Relaxed structures from a DFT study of a Si dangling bond (backed by three Si) near the interface of Al-doped HfO2/SiO2 on Si(001)

They can include metastable forms and reference structures, such as a clean host or a free molecule. Learned potentials proposed many of the starting structures, and made any amorphous part.

A periodic cell (Al4H3Hf30O130Si122, charge -1), relaxed in r2SCAN:
289
Lattice="10.8885 0 0 0 10.8885 0 1.0586 -0.7859 38.2747" pbc="T T T"
O 2.992 2.783 0.12
Si 9.405 9.185 0.285
Si 1.965 1.545 0.399
Si 9.966 4.237 0.462
Si 1.229 6.493 0.519
Si 7.262 6.912 0.546
Si 6.466 0.759 0.558
Si 4.109 3.84 0.648
Si 4.823 9.924 0.633
Si 0.238 2.599 1.67
Si 0.112 8.123 1.735
Si 8.326 10.766 1.692
Si 5.651 2.577 1.843
Si 2.883 5.419 1.83
Si 8.421 5.353 1.834
Si 5.698 8.114 1.82
Si 3.003 10.838 1.779
Si 9.731 1.258 3.031
Si 1.552 3.969 3.146
Si 7.035 3.977 3.135
Si 4.287 6.767 3.141
Si 1.566 9.457 3.056
Si 4.274 1.287 3.249
Si 9.727 6.752 3.2
Si 7.067 9.421 3.208
Si 0.209 -0.077 4.436
Si 5.67 -0.094 4.539
Si 8.409 2.622 4.469
Si 0.213 5.356 4.506
Si 5.658 5.366 4.473
Si 2.914 8.118 4.482
Si 2.908 2.657 4.555
Si 8.383 8.073 4.58
Si 1.583 6.726 5.85
Si 1.543 1.271 5.87
Si 7.04 1.288 5.859
Si 4.305 4.022 5.86
Si 9.736 3.996 5.866
Si 6.997 6.706 5.895
Si 4.28 9.446 5.883
Si 9.767 9.458 5.856
Si 2.919 -0.076 7.242
Si 8.396 -0.078 7.206
Si 0.202 2.64 7.238
Si 5.665 2.652 7.211
Si 8.374 5.349 7.246
Si 2.954 5.382 7.212
Si 0.216 8.081 7.212
Si 5.637 8.079 7.247
Si 4.307 1.295 8.588
Si 9.728 1.268 8.589
Si 1.597 4.016 8.567
Si 7.008 3.992 8.604
Si 4.283 6.719 8.613
Si 9.744 6.734 8.599
Si 1.552 9.432 8.587
Si 7.027 9.465 8.572
Si 11.07 -0.107 9.948
Si 8.36 2.607 9.944
Si 2.943 2.66 9.948
Si 11.144 5.374 9.939
Si 2.908 8.085 9.946
Si 5.68 -0.062 9.951
Si 5.659 5.367 9.964
Si 8.371 8.112 9.951
Si 9.762 3.975 11.222
Si 1.568 1.256 11.261
Si 4.308 4.007 11.337
Si 7.002 6.763 11.308
Si 4.294 9.444 11.257
Si 7.034 1.273 11.379
Si 1.582 6.743 11.36
Si 9.704 9.464 11.367
Si 8.459 5.394 12.534
Si 2.962 -0.076 12.602
Si 11.068 2.587 12.598
Si 5.683 2.667 12.717
Si 2.994 5.403 12.71
Si 5.612 8.124 12.679
Si 11.064 8.091 12.713
Si 8.337 -0.109 12.809
Si 1.558 3.98 13.882
Si 7.078 4.143 13.93
Si 4.307 1.257 14.025
Si 9.631 6.766 14.037
Si 1.608 9.463 13.991
Si 9.743 1.289 14.121
Si 4.357 6.731 14.153
Si 6.966 9.358 14.155
Si 2.745 2.498 15.237
Si 10.887 5.132 15.174
Si 6.358 5.975 15.241
Si 0.606 0.218 15.328
Si 8.604 3.021 15.278
Si 3.068 8.272 15.409
Si 5.296 10.506 15.432
Si 7.998 7.7 15.471
O 9.786 4.056 15.742
O 1.649 1.393 15.78
O 4.164 9.394 15.883
H 3.352 3.159 16.42
O 0.836 5.591 16.498
O 7.838 2.639 16.681
O 6.163 5.347 16.767
O 2.332 7.719 16.784
O 11.183 10.393 16.778
O 5.681 0.304 16.869
Si 1.227 6.772 17.503
O 9.77 1.406 17.866
O 10.768 7.577 17.889
Si 10.548 0.034 18.148
Si 8.347 2.114 18.113
O 4.079 5.082 18.239
Si 5.622 5.558 18.247
Si 6.009 0.143 18.439
O 7.271 1.11 18.735
O 9.542 9.783 18.691
O 5.701 7.075 18.788
O 6.443 9.52 18.773
O 1.778 6.102 18.881
O 8.261 7.569 18.981
Si 9.741 8.197 18.953
O 8.574 3.255 19.244
O 6.388 4.638 19.329
O 0.723 0.33 19.36
Si 2.995 5.185 19.413
Si 6.779 8.093 19.419
O 4.827 0.6 19.461
O 2.529 3.66 19.813
Si 7.595 4.09 20.211
O 10.397 8.041 20.436
O 3.635 5.858 20.749
O 8.531 5.292 20.814
Si 11.185 0.681 20.879
O 9.559 0.939 20.923
O 6.709 8.14 21.041
O 6.869 0.149 21.318
Si 2.283 3.043 21.281
Hf 4.912 0.703 21.425
O 0.982 2.07 21.355
O 6.924 3.234 21.444
Si 8.339 0.442 21.83
O 3.522 2.208 21.933
O 0.651 10.342 21.881
O 1.893 7.865 22.183
Hf 10.844 8.517 22.238
O 3.875 10.155 22.179
O 2.001 4.323 22.254
Si 9.072 5.696 22.267
Hf 2.986 6.305 22.528
Al 7.571 8.5 22.461
O 8.843 9.848 22.502
O 10.626 5.518 22.62
O 8.894 7.303 22.667
O 8.175 1.354 23.188
O 8.146 4.796 23.286
O 5.454 1.44 23.379
Hf 6.84 2.95 23.414
O 4.193 7.567 23.492
Al 0.825 4.47 23.628
Hf 2.881 9.313 23.607
O 6.925 8.951 24.049
O 0.78 8.749 24.245
O 5.085 3.775 24.342
O 1.931 5.748 24.314
Hf 3.782 2.06 24.418
O 2.596 0.321 24.569
O 1.968 3.106 24.574
O 10.36 3.775 24.625
Hf 8.472 -0.287 24.653
O 10.267 0.544 24.657
Hf 5.554 7.898 25.232
Hf 8.733 5.089 25.258
O 6.914 6.163 25.278
Hf 11.189 2.055 25.409
O 7.518 3.404 25.379
O 3.955 9.258 25.395
O 10.19 6.314 25.781
O 7.533 0.833 25.853
O 4.322 6.307 25.908
Hf 10.988 8.19 26.034
O 9.232 9.292 26.009
Hf 5.678 4.706 26.135
Hf 2.493 5.302 26.175
O 4.295 1.435 26.293
Hf 2.96 -0.192 26.649
O 1.535 1.436 26.854
O 3.859 3.98 26.881
O 1.508 6.851 27.024
O 6.311 8.506 27.018
O 10.048 2.25 27.148
O 1.417 9.36 27.114
Hf 8.043 2.231 27.173
O 0.962 4.311 27.166
O 8.652 4.655 27.344
O 6.241 3.222 27.57
O 6.114 5.848 27.89
O 9.943 7.678 27.871
Hf 10.378 5.673 28.003
Hf 8.651 9.264 28.017
O 3.831 9.063 28.2
O 7.918 0.358 28.322
Hf 4.381 2.417 28.27
O 3.127 0.743 28.526
Hf 0.925 2.618 28.479
Hf 5.589 7.669 28.712
Hf 2.029 8.012 28.67
O 3.582 6.601 28.99
O 10.172 9.993 29.041
O 2.722 3.328 29.169
Hf 7.075 4.7 29.191
O 7.947 2.82 29.418
O 7.598 8.254 29.351
O 5.413 0.937 29.467
O 10.783 4.087 29.475
O 11.638 6.589 29.603
O 5.186 3.889 29.804
O 8.89 5.769 29.763
Hf 3.881 -0.544 29.888
Hf 7.384 1.068 30.073
O 1.865 9.501 30.113
Hf 3.561 5.006 30.196
O 11.688 1.514 30.266
O 6.428 6.31 30.445
O 5.033 8.68 30.465
Hf 10.925 -0.41 30.73
Al 8.058 7.095 30.741
Hf 10.907 5.356 31.039
O 8.898 0.196 31.128
O 1.943 4.842 31.448
O 3.801 -0.05 31.779
O 6.541 0.317 31.823
O 4.014 6.142 31.785
Al 1.197 2.209 31.883
O 9.45 6.627 32.035
O 7.463 8.258 32.001
O 10.082 9.175 32.216
O 10.85 3.469 32.346
Hf 5.408 7.625 32.251
O 0.915 7.072 32.519
O 11.445 0.671 32.614
O 2.728 2.482 32.638
Si 5.126 0.019 32.662
Hf 7.957 10.034 32.742
Si 10.364 7.712 32.892
O 7.254 3.454 33.126
Hf 2.536 6.025 33.239
O 6.25 6.062 33.205
O 5.638 9.483 33.238
O 3.504 8.003 33.345
O 5.092 1.397 33.481
O 4.66 3.938 33.52
O 9.139 1.424 33.589
Si 3.915 2.497 33.713
Si 6.165 4.565 33.741
Si 10.672 0.946 34.022
Si 10.929 3.728 34.016
Si 8.27 2.73 34.195
O 1.036 4.934 34.198
O 9.394 3.863 34.548
O 10.089 7.989 34.485
O 11.39 2.265 34.634
O 7.596 -0.46 34.668
O 3.46 -0.434 34.657
Si 3.192 8.861 34.703
O 10.655 -0.344 34.969
O 3.462 5.865 34.988
O 1.609 8.628 34.967
O 3.486 2.12 35.244
O 6.592 4.585 35.285
O 7.468 2.059 35.413
Si 11.001 9.008 35.427
Si 7.061 0.53 35.839
Si 3.86 0.641 35.845
O 4.027 8.222 35.924
O 5.452 0.469 36.136
Si 3.895 6.643 36.318
Si 6.364 4.951 36.82
O 5.303 6.158 36.934
O 10.847 8.895 37.017
O 2.892 0.244 37.096
O 7.836 0.233 37.225
H 10.371 2.901 37.518
O 7.752 5.419 37.465
O 2.793 6.513 37.475
H 5.613 8.829 37.487
O 5.832 3.63 37.553
O 1.251 4.564 38.238
O 9.381 7.225 38.242

A periodic cell (Al4H3Hf30O130Si122, charge -1), relaxed in r2SCAN:
289
Lattice="10.8885 0 0 0 10.8885 0 1.0586 -0.7859 38.2747" pbc="T T T"
O 2.988 2.784 0.121
Si 9.405 9.183 0.289
Si 1.964 1.544 0.396
Si 9.962 4.239 0.462
Si 1.228 6.493 0.519
Si 7.259 6.913 0.548
Si 6.465 0.758 0.558
Si 4.108 3.84 0.649
Si 4.819 9.925 0.634
Si 0.234 2.599 1.668
Si 0.11 8.121 1.738
Si 8.323 10.765 1.694
Si 5.648 2.575 1.844
Si 2.88 5.419 1.831
Si 8.417 5.354 1.836
Si 5.694 8.114 1.821
Si 2.999 10.839 1.779
Si 9.726 1.26 3.032
Si 1.547 3.97 3.145
Si 7.029 3.978 3.136
Si 4.281 6.769 3.142
Si 1.561 9.459 3.058
Si 9.722 6.753 3.202
Si 7.062 9.422 3.209
Si 4.268 1.288 3.251
Si 0.203 -0.075 4.438
Si 5.664 -0.093 4.54
Si 8.402 2.624 4.47
Si 0.208 5.356 4.508
Si 5.651 5.368 4.474
Si 2.908 8.12 4.485
Si 2.902 2.658 4.556
Si 8.376 8.074 4.581
Si 1.535 1.274 5.871
Si 7.032 1.29 5.86
Si 4.297 4.025 5.861
Si 9.728 3.999 5.868
Si 1.575 6.729 5.851
Si 6.989 6.708 5.897
Si 4.272 9.449 5.886
Si 9.759 9.461 5.857
Si 2.911 -0.073 7.244
Si 8.387 -0.076 7.208
Si 11.082 2.643 7.24
Si 5.656 2.655 7.212
Si 2.945 5.384 7.214
Si 8.365 5.351 7.248
Si 0.206 8.084 7.213
Si 5.628 8.082 7.249
Si 4.297 1.3 8.59
Si 9.718 1.272 8.591
Si 1.587 4.02 8.569
Si 6.997 3.997 8.607
Si 4.273 6.723 8.614
Si 9.733 6.739 8.601
Si 1.541 9.437 8.589
Si 7.018 9.468 8.575
Si 11.058 -0.102 9.95
Si 8.35 2.611 9.946
Si 11.132 5.379 9.94
Si 2.898 8.089 9.947
Si 5.67 -0.057 9.952
Si 2.933 2.665 9.951
Si 5.649 5.372 9.967
Si 8.359 8.116 9.956
Si 9.749 3.981 11.224
Si 1.555 1.262 11.262
Si 4.297 4.014 11.34
Si 6.989 6.769 11.315
Si 4.283 9.45 11.256
Si 7.023 1.277 11.381
Si 1.568 6.749 11.361
Si 9.692 9.469 11.371
Si 8.445 5.397 12.54
Si 2.948 -0.072 12.6
Si 11.057 2.595 12.599
Si 5.671 2.672 12.718
Si 2.98 5.411 12.71
Si 5.597 8.134 12.684
Si 11.051 8.096 12.717
Si 8.322 -0.105 12.814
Si 1.546 3.99 13.884
Si 7.063 4.146 13.938
Si 4.29 1.262 14.02
Si 9.617 6.771 14.041
Si 1.595 9.47 13.994
Si 9.73 1.298 14.12
Si 4.335 6.745 14.154
Si 6.948 9.367 14.165
Si 2.734 2.506 15.236
Si 10.876 5.141 15.178
Si 6.33 5.981 15.238
Si 0.593 0.229 15.323
Si 8.595 3.027 15.285
Si 3.049 8.283 15.425
Si 5.274 10.52 15.438
Si 7.977 7.699 15.473
O 9.775 4.064 15.745
O 1.637 1.401 15.778
O 4.147 9.405 15.896
H 3.345 3.164 16.418
O 0.822 5.598 16.506
O 7.844 2.64 16.694
O 6.106 5.354 16.76
O 2.306 7.731 16.799
O 11.168 10.402 16.77
O 5.651 0.345 16.865
Si 1.198 6.782 17.515
O 9.796 1.434 17.896
O 10.729 7.578 17.89
Si 10.539 0.034 18.147
Si 8.355 2.115 18.126
O 4.022 5.07 18.241
Si 5.565 5.551 18.241
Si 5.991 0.169 18.432
O 9.496 9.797 18.648
O 7.293 1.082 18.725
O 6.361 9.524 18.743
O 5.651 7.061 18.798
O 1.74 6.11 18.899
Si 9.685 8.215 18.929
O 8.201 7.595 18.965
O 8.547 3.259 19.263
O 6.332 4.605 19.3
O 0.722 0.265 19.365
Si 2.948 5.173 19.424
Si 6.715 8.11 19.406
O 4.837 0.669 19.467
O 2.47 3.657 19.843
Si 7.541 4.096 20.199
O 10.327 8.07 20.419
O 8.439 5.338 20.784
O 3.609 5.826 20.76
Si 11.191 0.617 20.887
O 9.567 0.905 20.902
O 6.638 8.186 21.025
O 6.866 0.15 21.327
Si 2.242 3.036 21.316
Hf 4.913 0.76 21.432
O 0.997 1.999 21.369
O 6.889 3.248 21.444
Si 8.341 0.457 21.823
O 0.638 10.283 21.897
O 3.52 2.266 21.979
Si 8.965 5.794 22.223
O 1.886 7.87 22.152
Hf 10.807 8.438 22.232
O 3.845 10.221 22.16
O 1.894 4.308 22.284
O 10.565 5.774 22.503
Hf 3.006 6.345 22.535
Al 7.472 8.595 22.452
O 8.822 9.877 22.532
O 8.759 7.37 22.65
O 8.211 1.396 23.163
O 8.159 4.827 23.268
O 5.489 1.455 23.376
Hf 6.863 2.961 23.419
Al 0.685 4.722 23.519
O 4.187 7.636 23.455
Hf 2.839 9.363 23.574
O 6.852 8.988 24.054
O 0.76 8.763 24.224
O 1.877 5.85 24.256
Hf 3.822 2.066 24.444
O 5.124 3.776 24.367
O 10.408 3.853 24.521
Hf 8.587 -0.227 24.643
O 2.586 0.376 24.564
O 10.324 0.688 24.67
O 2.161 3.251 24.826
Hf 5.518 7.936 25.224
Hf 8.692 5.142 25.259
O 6.914 6.189 25.282
Hf 11.249 2.199 25.443
O 7.572 3.41 25.367
O 3.912 9.282 25.373
O 10.213 6.309 25.688
O 7.561 0.837 25.825
O 4.292 6.269 25.83
Hf 11.018 8.153 26.014
O 9.292 9.317 25.988
Hf 5.67 4.733 26.148
Hf 2.471 5.154 26.079
O 4.311 1.432 26.316
Hf 2.945 -0.179 26.653
O 1.516 1.398 26.881
O 3.892 4.011 26.96
O 1.491 6.745 27.027
O 6.305 8.506 27.011
O 10.053 2.277 27.138
O 0.941 4.228 27.119
O 1.447 9.305 27.103
Hf 8.057 2.223 27.154
O 8.666 4.695 27.339
O 6.266 3.223 27.559
O 9.921 7.633 27.812
O 6.123 5.855 27.892
Hf 10.425 5.65 27.99
Hf 8.667 9.244 27.993
O 3.85 9.054 28.193
O 7.949 0.345 28.302
Hf 4.412 2.411 28.29
O 3.131 0.743 28.539
Hf 0.954 2.581 28.512
Hf 2.056 7.967 28.642
Hf 5.607 7.672 28.718
O 3.613 6.601 29.011
O 10.185 9.933 29.043
O 2.732 3.311 29.192
Hf 7.104 4.696 29.18
O 7.618 8.243 29.343
O 7.964 2.809 29.409
O 5.436 0.916 29.455
O 10.82 4.082 29.465
O 11.631 6.596 29.599
O 5.212 3.875 29.803
O 8.914 5.751 29.776
Hf 3.878 -0.566 29.882
Hf 7.407 1.052 30.055
O 1.881 9.466 30.097
Hf 3.588 4.998 30.199
O 11.691 1.476 30.276
O 6.447 6.299 30.444
O 5.052 8.677 30.469
Hf 10.936 -0.454 30.731
Al 8.074 7.084 30.74
Hf 10.918 5.354 31.038
O 8.915 0.174 31.115
O 1.957 4.855 31.439
O 3.814 -0.052 31.77
O 6.56 0.321 31.816
O 4.037 6.131 31.791
Al 1.204 2.177 31.89
O 9.458 6.612 32.046
O 7.477 8.25 31.997
O 10.088 9.159 32.226
O 10.868 3.451 32.335
Hf 5.424 7.619 32.251
O 0.923 7.067 32.521
Si 5.142 0.02 32.649
O 11.456 0.64 32.62
O 2.737 2.475 32.631
Hf 7.965 10.028 32.739
Si 10.37 7.697 32.903
O 7.262 3.447 33.126
Hf 2.547 6.021 33.234
O 6.266 6.058 33.21
O 5.655 9.485 33.227
O 3.515 7.999 33.343
O 5.102 1.393 33.476
O 4.669 3.933 33.516
O 9.148 1.411 33.581
Si 3.924 2.491 33.707
Si 6.175 4.559 33.741
Si 10.678 0.929 34.022
Si 10.942 3.714 34.005
Si 8.281 2.719 34.188
O 1.048 4.921 34.187
O 9.407 3.85 34.537
O 10.098 7.973 34.496
O 11.4 2.25 34.625
O 7.605 -0.468 34.667
O 3.468 -0.44 34.655
Si 3.199 8.857 34.7
O 10.655 -0.355 34.977
O 3.465 5.86 34.988
O 1.616 8.625 34.965
O 3.494 2.115 35.238
O 6.596 4.575 35.286
O 7.481 2.05 35.41
Si 11.009 8.998 35.433
Si 7.068 0.523 35.836
Si 3.867 0.637 35.842
O 4.033 8.217 35.923
O 5.459 0.467 36.133
Si 3.897 6.639 36.318
Si 6.366 4.946 36.82
O 5.304 6.153 36.934
O 10.858 8.887 37.023
O 2.897 0.243 37.092
O 7.838 0.228 37.226
H 10.366 2.904 37.518
O 7.752 5.417 37.466
O 2.794 6.511 37.474
H 5.608 8.829 37.489
O 5.834 3.627 37.556
O 1.247 4.566 38.238
O 9.377 7.227 38.244

A periodic cell (Al4H3Hf30O130Si122, charge -1), relaxed in r2SCAN:
289
Lattice="10.8885 0 0 0 10.8885 0 1.0586 -0.7859 38.2747" pbc="T T T"
O 2.998 2.774 0.121
Si 9.413 9.175 0.286
Si 1.973 1.535 0.398
Si 9.972 4.23 0.462
Si 1.237 6.485 0.519
Si 7.269 6.904 0.549
Si 6.474 0.75 0.558
Si 4.117 3.832 0.647
Si 4.829 9.916 0.634
Si 0.244 2.591 1.669
Si 0.119 8.114 1.737
Si 8.333 10.757 1.692
Si 5.658 2.569 1.843
Si 8.428 5.346 1.837
Si 2.89 5.41 1.83
Si 5.704 8.106 1.821
Si 3.009 10.83 1.78
Si 9.736 1.251 3.031
Si 1.558 3.962 3.145
Si 7.04 3.969 3.136
Si 4.292 6.76 3.142
Si 1.571 9.45 3.057
Si 4.279 1.281 3.25
Si 9.733 6.745 3.202
Si 7.073 9.414 3.208
Si 0.214 -0.083 4.437
Si 8.413 2.615 4.47
Si 0.219 5.348 4.508
Si 5.662 5.359 4.474
Si 2.919 8.111 4.484
Si 5.675 10.787 4.54
Si 2.913 2.65 4.556
Si 8.387 8.066 4.581
Si 1.547 1.265 5.871
Si 7.043 1.282 5.86
Si 4.308 4.016 5.861
Si 9.739 3.99 5.867
Si 1.586 6.72 5.851
Si 7.001 6.7 5.896
Si 4.284 9.44 5.884
Si 9.771 9.452 5.857
Si 2.922 -0.082 7.243
Si 8.399 -0.084 7.208
Si 0.205 2.634 7.239
Si 5.668 2.646 7.212
Si 8.377 5.342 7.247
Si 2.957 5.375 7.214
Si 0.218 8.075 7.213
Si 5.64 8.073 7.248
Si 4.309 1.29 8.59
Si 9.73 1.263 8.59
Si 1.599 4.011 8.569
Si 7.009 3.987 8.606
Si 4.285 6.714 8.614
Si 9.746 6.729 8.6
Si 1.553 9.427 8.588
Si 7.029 9.459 8.574
Si 11.071 -0.112 9.949
Si 8.362 2.602 9.945
Si 2.945 2.655 9.95
Si 11.144 5.369 9.94
Si 2.91 8.08 9.947
Si 5.681 -0.067 9.952
Si 5.66 5.362 9.965
Si 8.371 8.107 9.954
Si 9.761 3.971 11.224
Si 1.567 1.252 11.262
Si 4.308 4.003 11.339
Si 7.001 6.759 11.312
Si 4.294 9.439 11.257
Si 7.035 1.268 11.381
Si 1.581 6.739 11.361
Si 9.704 9.459 11.369
Si 8.457 5.388 12.537
Si 2.961 -0.081 12.601
Si 11.068 2.583 12.599
Si 5.683 2.662 12.717
Si 2.993 5.4 12.711
Si 5.61 8.121 12.682
Si 11.063 8.087 12.716
Si 8.336 -0.114 12.812
Si 1.557 3.978 13.883
Si 7.076 4.137 13.934
Si 4.304 1.252 14.023
Si 9.629 6.762 14.038
Si 1.606 9.46 13.993
Si 9.743 1.286 14.121
Si 4.352 6.73 14.155
Si 6.963 9.355 14.16
Si 2.745 2.496 15.236
Si 10.885 5.129 15.174
Si 6.35 5.97 15.242
Si 0.606 0.217 15.328
Si 8.604 3.017 15.28
Si 3.064 8.271 15.416
Si 5.291 10.506 15.435
Si 7.993 7.693 15.473
O 9.785 4.053 15.743
O 1.65 1.391 15.78
O 4.161 9.392 15.889
H 3.355 3.156 16.418
O 0.832 5.59 16.499
O 7.843 2.631 16.685
O 6.143 5.343 16.767
O 2.322 7.72 16.79
O 11.183 10.394 16.778
O 5.671 0.316 16.868
Si 1.214 6.773 17.505
O 9.787 1.417 17.88
O 10.75 7.574 17.886
Si 10.548 0.032 18.15
Si 8.354 2.109 18.118
O 4.053 5.074 18.236
Si 5.598 5.548 18.245
Si 6.004 0.15 18.437
O 7.289 1.087 18.729
O 9.525 9.787 18.672
O 5.682 7.061 18.795
O 6.403 9.515 18.764
O 1.759 6.102 18.887
Si 9.718 8.202 18.941
O 8.236 7.578 18.973
O 8.561 3.252 19.25
O 6.357 4.613 19.32
O 0.724 0.301 19.367
Si 2.974 5.177 19.414
Si 6.752 8.094 19.415
O 4.836 0.633 19.463
O 2.502 3.657 19.824
Si 7.569 4.084 20.207
O 10.368 8.05 20.426
O 3.621 5.843 20.749
O 8.487 5.305 20.802
Si 11.188 0.655 20.886
O 9.562 0.924 20.919
O 6.682 8.152 21.036
O 6.869 0.146 21.324
Si 2.269 3.039 21.295
Hf 4.915 0.73 21.428
O 0.99 2.041 21.367
O 6.91 3.227 21.444
Si 8.341 0.442 21.831
O 0.645 10.319 21.892
O 3.525 2.233 21.952
Si 9.029 5.727 22.248
O 1.889 7.879 22.158
Hf 10.826 8.485 22.233
O 3.859 10.188 22.164
O 1.966 4.313 22.271
Hf 2.988 6.33 22.524
Al 7.533 8.53 22.46
O 8.837 9.852 22.514
O 10.602 5.61 22.568
O 8.842 7.322 22.66
O 8.189 1.36 23.184
O 8.151 4.799 23.279
O 5.466 1.443 23.384
Hf 6.853 2.946 23.418
O 4.185 7.603 23.467
Al 0.775 4.573 23.588
Hf 2.857 9.343 23.585
O 6.9 8.959 24.054
O 0.77 8.754 24.231
O 1.892 5.821 24.276
Hf 3.803 2.071 24.438
O 5.108 3.773 24.352
O 2.582 0.361 24.564
O 10.383 3.801 24.578
Hf 8.52 -0.277 24.655
O 10.29 0.602 24.669
O 2.061 3.229 24.719
Hf 5.528 7.905 25.221
Hf 8.713 5.102 25.259
O 6.919 6.166 25.279
Hf 11.217 2.11 25.428
O 7.546 3.394 25.375
O 3.932 9.273 25.375
O 7.545 0.821 25.847
O 10.197 6.296 25.765
O 4.305 6.271 25.855
Hf 11.017 8.155 26.021
O 9.268 9.287 26.003
Hf 5.676 4.714 26.141
Hf 2.475 5.199 26.106
O 4.308 1.427 26.301
Hf 2.956 -0.19 26.65
O 1.533 1.416 26.869
O 3.878 3.979 26.913
O 1.525 6.787 27.01
O 6.287 8.493 27.003
O 10.054 2.254 27.14
O 1.437 9.326 27.101
Hf 8.052 2.218 27.166
O 0.953 4.267 27.157
O 8.656 4.661 27.346
O 6.256 3.214 27.566
O 6.119 5.844 27.889
O 9.976 7.663 27.862
Hf 10.401 5.653 27.999
Hf 8.692 9.257 28.014
O 3.841 9.053 28.194
O 7.942 0.344 28.315
Hf 4.402 2.407 28.282
O 3.136 0.735 28.531
Hf 0.944 2.594 28.5
Hf 2.048 7.976 28.647
Hf 5.602 7.666 28.71
O 3.609 6.6 29.003
O 10.202 9.984 29.039
O 2.732 3.313 29.18
Hf 7.095 4.692 29.182
O 7.623 8.244 29.334
O 7.957 2.807 29.416
O 5.431 0.92 29.463
O 10.798 4.068 29.478
O 11.657 6.566 29.599
O 5.202 3.879 29.801
O 8.911 5.757 29.76
Hf 3.883 -0.565 29.884
Hf 7.402 1.052 30.067
O 1.879 9.472 30.105
Hf 3.577 4.998 30.194
O 11.706 1.491 30.278
O 6.449 6.3 30.442
O 5.054 8.675 30.463
Hf 10.947 -0.434 30.738
Al 8.076 7.086 30.733
Hf 10.923 5.341 31.041
O 8.916 0.177 31.123
O 1.959 4.833 31.45
O 3.816 -0.06 31.775
O 6.559 0.311 31.822
O 4.034 6.128 31.786
Al 1.212 2.19 31.893
O 9.464 6.612 32.034
O 7.481 8.248 31.993
Hf 5.426 7.613 32.246
O 10.098 9.158 32.219
O 10.868 3.453 32.348
O 0.929 7.057 32.52
O 11.461 0.65 32.622
O 2.744 2.47 32.642
Si 5.142 0.01 32.656
Hf 7.971 10.023 32.74
Si 10.377 7.695 32.895
O 7.269 3.444 33.127
Hf 2.552 6.012 33.238
O 6.267 6.052 33.205
O 5.655 9.473 33.231
O 3.519 7.991 33.343
O 5.107 1.384 33.481
O 4.677 3.926 33.522
O 9.154 1.411 33.588
Si 3.932 2.485 33.715
Si 6.182 4.555 33.741
Si 10.684 0.93 34.026
Si 10.945 3.714 34.017
Si 8.285 2.717 34.195
O 1.052 4.92 34.199
O 9.409 3.849 34.549
O 10.102 7.972 34.488
O 11.404 2.25 34.636
O 7.609 -0.473 34.667
O 3.473 -0.446 34.656
Si 3.205 8.85 34.701
O 10.664 -0.359 34.974
O 3.475 5.853 34.989
O 1.621 8.617 34.965
O 3.502 2.109 35.245
O 6.607 4.576 35.285
O 7.481 2.046 35.412
Si 11.014 8.993 35.429
Si 7.073 0.517 35.837
Si 3.873 0.629 35.845
O 4.039 8.211 35.924
O 5.465 0.456 36.136
Si 3.906 6.633 36.319
Si 6.374 4.941 36.821
O 5.314 6.148 36.935
O 10.86 8.88 37.019
O 2.903 0.233 37.095
O 7.847 0.221 37.226
H 10.375 2.896 37.519
O 7.76 5.406 37.47
O 2.803 6.503 37.475
H 5.618 8.82 37.489
O 5.838 3.619 37.551
O 1.257 4.557 38.238
O 9.386 7.217 38.243
